Relaxed structures: Pnma CaZrO3(001) on P-4m2 AlInP2(100) [zincblende (110)]

1 cell of CaZrO3(001) on 2 of AlInP2(100), with [100] along [001]; the film is strained by +0.0% and −1.4% in the plane and +0.7% along its normal. The learned potential PET-MAD placed the film on the substrate, for up to three pairs of terminations. DFT then relaxed up to 6 Å on each side of the interface, with the rest of the substrate held and the rest of the film rigid, and the same atoms of each slab alone.

The interface (10 Al, 14 Ca, 10 In, 42 O, 20 P and 14 Zr atoms), relaxed in r2SCAN+rVV10:
110
Lattice="0 5.688 0 -7.9992 0 0 0 0 51.84" pbc="T T F"
P -6.004 3.938 6.809
P -2.005 3.938 6.809
In -4.005 5.266 7.392
In -0.006 5.266 7.392
P -4 1.528 8.947
P 0 1.528 8.947
Al -5.999 2.82 8.898
Al -1.999 2.82 8.898
P -5.998 4.105 10.941
P -1.998 4.105 10.941
In -7.997 5.67 10.988
In -3.997 5.67 10.988
P -4 1.55 12.956
P 0 1.55 12.956
Al -5.999 2.844 12.956
Al -2 2.844 12.956
In -4 0 14.956
In 0 0 14.956
P -5.999 4.138 14.956
P -2 4.138 14.956
P -4 1.55 16.956
P 0 1.55 16.956
Al -5.999 2.844 16.956
Al -2 2.844 16.956
In -4 0 18.955
In 0 0 18.955
P -5.999 4.138 18.955
P -2 4.138 18.955
Al -5.995 2.836 20.937
Al -2.001 2.836 20.938
P -7.998 1.541 20.979
P -3.998 1.531 20.978
P -6 4.154 22.903
P -1.993 4.154 22.904
In -7.997 0.006 23.005
In -3.997 0.012 23.022
Al -6.014 2.844 24.86
Al -1.974 2.844 24.861
P -7.995 1.414 25.128
P -3.996 1.51 25.073
O -6.065 3.884 26.291
O -1.918 3.883 26.292
Zr -5.988 5.626 27.409
Zr -1.988 5.625 27.41
Ca -7.989 3.001 27.495
Ca -3.991 3.047 27.483
O -3.989 5.339 27.624
O -7.988 5.377 27.942
O -5.781 1.754 28.347
O -2.199 1.754 28.346
O -5.801 4.539 29.209
O -2.176 4.54 29.21
O -7.989 2.863 29.736
Ca -3.989 0.038 30.097
Zr -6.014 2.713 30.223
Zr -1.964 2.712 30.221
Ca -7.987 5.262 30.265
O -3.989 2.47 30.666
O -6.42 1.001 31.334
O -1.556 1.001 31.335
O -6.451 3.831 31.91
O -1.535 3.826 31.913
O -3.986 5.298 32.419
Ca -7.992 2.418 32.951
Zr -5.987 5.538 33.02
Zr -1.987 5.539 33.021
Ca -3.981 2.973 33.091
O -7.989 0.089 33.622
O -5.53 1.563 34.129
O -2.445 1.562 34.13
O -5.53 4.406 34.717
O -2.442 4.407 34.718
O -7.99 2.93 35.224
Ca -3.981 0.129 35.757
Zr -5.988 2.695 35.825
Zr -1.988 2.695 35.826
Ca -7.992 5.263 35.895
O -3.987 2.459 36.428
O -6.447 0.985 36.935
O -1.535 0.982 36.934
O -6.451 3.831 37.519
O -1.535 3.826 37.522
O -3.986 5.298 38.028
Ca -7.992 2.418 38.56
Zr -5.987 5.538 38.63
Zr -1.987 5.539 38.63
Ca -3.981 2.973 38.7
O -7.989 0.089 39.231
O -5.53 1.563 39.738
O -2.445 1.562 39.739
O -5.505 4.383 40.3
O -2.473 4.382 40.3
O -7.987 2.924 40.846
Ca -3.988 0.155 41.317
Zr -5.987 2.734 41.46
Zr -1.988 2.734 41.463
Ca -7.988 5.244 41.468
O -3.987 2.42 42.072
O -6.335 0.866 42.412
O -1.642 0.866 42.411
O -6.36 3.882 43.101
O -1.613 3.883 43.1
Zr -6.058 0.105 44.214
Zr -1.917 0.105 44.215
O -3.987 5.268 44.239
Ca -3.989 2.899 44.314
Ca -7.986 2.957 44.528
O -7.987 5.311 44.866
O -2.051 1.857 45.049
O -5.919 1.853 45.05

The strained slab of Pnma CaZrO3(001) alone (14 Ca, 42 O and 14 Zr atoms), relaxed in r2SCAN+rVV10:
70
Lattice="0 5.688 0 -7.9992 0 0 0 0 32" pbc="T T F"
O -6.048 3.542 6.772
O -1.924 3.541 6.776
O -3.986 0.089 6.958
Ca -3.987 2.434 7.301
Ca -7.984 2.492 7.516
O -7.986 0.12 7.578
Zr -5.914 5.29 7.606
Zr -2.056 5.29 7.607
O -5.618 1.502 8.729
O -2.357 1.501 8.731
O -5.625 4.519 9.405
O -2.344 4.52 9.407
O -7.986 2.977 9.754
Ca -3.986 0.159 10.35
Zr -5.985 2.666 10.369
Zr -1.987 2.665 10.367
Ca -7.985 5.238 10.514
O -3.986 2.477 10.976
O -6.47 1.01 11.521
O -1.5 1.01 11.521
O -6.448 3.834 12.086
O -1.532 3.83 12.089
O -3.983 5.302 12.595
Ca -7.989 2.421 13.127
Zr -5.984 5.542 13.197
Zr -1.984 5.542 13.197
Ca -3.978 2.976 13.267
O -7.986 0.092 13.798
O -5.527 1.566 14.305
O -2.442 1.566 14.306
O -5.527 4.41 14.893
O -2.439 4.411 14.894
O -7.986 2.933 15.4
Ca -3.977 0.133 15.933
Zr -5.985 2.699 16.001
Zr -1.985 2.699 16.002
Ca -7.989 5.266 16.071
O -3.983 2.463 16.604
O -6.444 0.989 17.111
O -1.532 0.986 17.11
O -6.448 3.834 17.695
O -1.532 3.83 17.698
O -3.983 5.302 18.204
Ca -7.989 2.421 18.736
Zr -5.984 5.542 18.806
Zr -1.984 5.542 18.806
Ca -3.978 2.976 18.876
O -7.986 0.092 19.407
O -5.527 1.566 19.914
O -2.442 1.566 19.915
O -5.501 4.387 20.476
O -2.47 4.385 20.476
O -7.984 2.928 21.022
Ca -3.985 0.159 21.494
Zr -5.984 2.737 21.636
Zr -1.985 2.737 21.639
Ca -7.985 5.247 21.644
O -3.984 2.424 22.248
O -6.332 0.87 22.588
O -1.639 0.87 22.587
O -6.357 3.885 23.277
O -1.609 3.886 23.276
Zr -6.055 0.109 24.39
Zr -1.914 0.109 24.392
O -3.983 5.272 24.416
Ca -3.986 2.902 24.49
Ca -7.983 2.961 24.704
O -7.984 5.315 25.042
O -5.916 1.857 25.226
O -2.048 1.86 25.225

The interface (10 Al, 14 Ca, 10 In, 42 O, 20 P and 14 Zr atoms), relaxed in r2SCAN+rVV10:
110
Lattice="0 5.688 0 -7.9992 0 0 0 0 51.84" pbc="T T F"
P -4.002 1.447 6.636
P -0.003 1.447 6.636
Al -6.002 2.474 7.31
Al -2.002 2.474 7.31
In -7.998 0.021 8.761
In -3.998 0.021 8.761
P -5.999 4.163 8.928
P -2 4.163 8.928
P -7.998 1.526 10.848
P -3.999 1.526 10.848
Al -5.998 2.829 10.905
Al -1.998 2.829 10.905
In -4 0 12.877
In 0 0 12.877
P -5.999 4.138 12.877
P -2 4.138 12.877
P -4 1.55 14.877
P 0 1.55 14.877
Al -5.999 2.844 14.877
Al -2 2.844 14.877
In -4 0 16.877
In 0 0 16.877
P -5.999 4.138 16.877
P -2 4.138 16.877
P -4 1.55 18.876
P 0 1.55 18.876
Al -5.999 2.844 18.876
Al -2 2.844 18.876
P -5.991 4.121 20.885
P -1.992 4.141 20.878
In -7.981 5.68 20.865
In -4.001 5.681 20.866
P -7.982 1.556 22.863
P -3.988 1.556 22.865
Al -1.985 2.832 22.876
Al -5.985 2.866 22.925
In -3.903 5.525 24.679
In -0.041 5.527 24.681
P -1.977 3.903 24.963
P -5.978 4.06 24.954
O -3.722 0.764 26.601
O -0.16 0.767 26.605
Ca -5.933 5.557 27.435
Ca -1.937 5.224 27.593
O -5.926 2.192 27.662
Zr -3.918 2.449 27.68
Zr -7.931 2.451 27.681
O -1.926 2.794 28.157
O -7.574 4.352 28.559
O -4.281 4.353 28.555
O -7.752 1.538 29.458
O -4.095 1.538 29.458
O -1.927 5.527 29.829
Ca -5.924 2.74 30.282
Zr -7.943 5.333 30.381
Zr -3.909 5.332 30.379
Ca -1.924 2.208 30.459
O -5.926 5.132 30.901
O -3.479 3.655 31.509
O -0.372 3.655 31.509
O -3.472 0.776 32.081
O -0.389 0.781 32.078
O -5.923 2.248 32.587
Ca -1.93 5.056 33.118
Zr -7.924 2.488 33.188
Zr -3.924 2.488 33.189
Ca -5.918 5.611 33.258
O -1.927 2.727 33.79
O -7.467 4.2 34.297
O -4.382 4.2 34.298
O -7.466 1.356 34.885
O -4.379 1.357 34.886
O -1.927 5.567 35.392
Ca -5.917 2.767 35.925
Zr -7.925 5.333 35.993
Zr -3.925 5.333 35.994
Ca -1.93 2.212 36.063
O -5.923 5.097 36.595
O -3.472 3.62 37.102
O -0.384 3.623 37.103
O -3.472 0.776 37.69
O -0.389 0.781 37.687
O -5.923 2.248 38.196
Ca -1.93 5.056 38.728
Zr -7.924 2.488 38.797
Zr -3.924 2.488 38.798
Ca -5.918 5.611 38.867
O -1.927 2.727 39.399
O -7.467 4.2 39.906
O -4.382 4.2 39.907
O -7.441 1.333 40.468
O -4.41 1.331 40.468
O -1.925 5.562 41.014
Ca -5.925 2.793 41.485
Ca -1.926 2.193 41.636
Zr -7.923 5.372 41.628
Zr -3.925 5.372 41.63
O -5.924 5.058 42.24
O -3.579 3.504 42.579
O -0.273 3.504 42.58
O -3.55 0.833 43.268
O -0.297 0.832 43.269
O -5.923 2.218 44.407
Zr -7.995 2.743 44.382
Zr -3.854 2.743 44.383
Ca -5.926 5.537 44.482
Ca -1.924 5.595 44.696
O -1.924 2.261 45.034
O -7.856 4.491 45.218
O -3.988 4.494 45.217
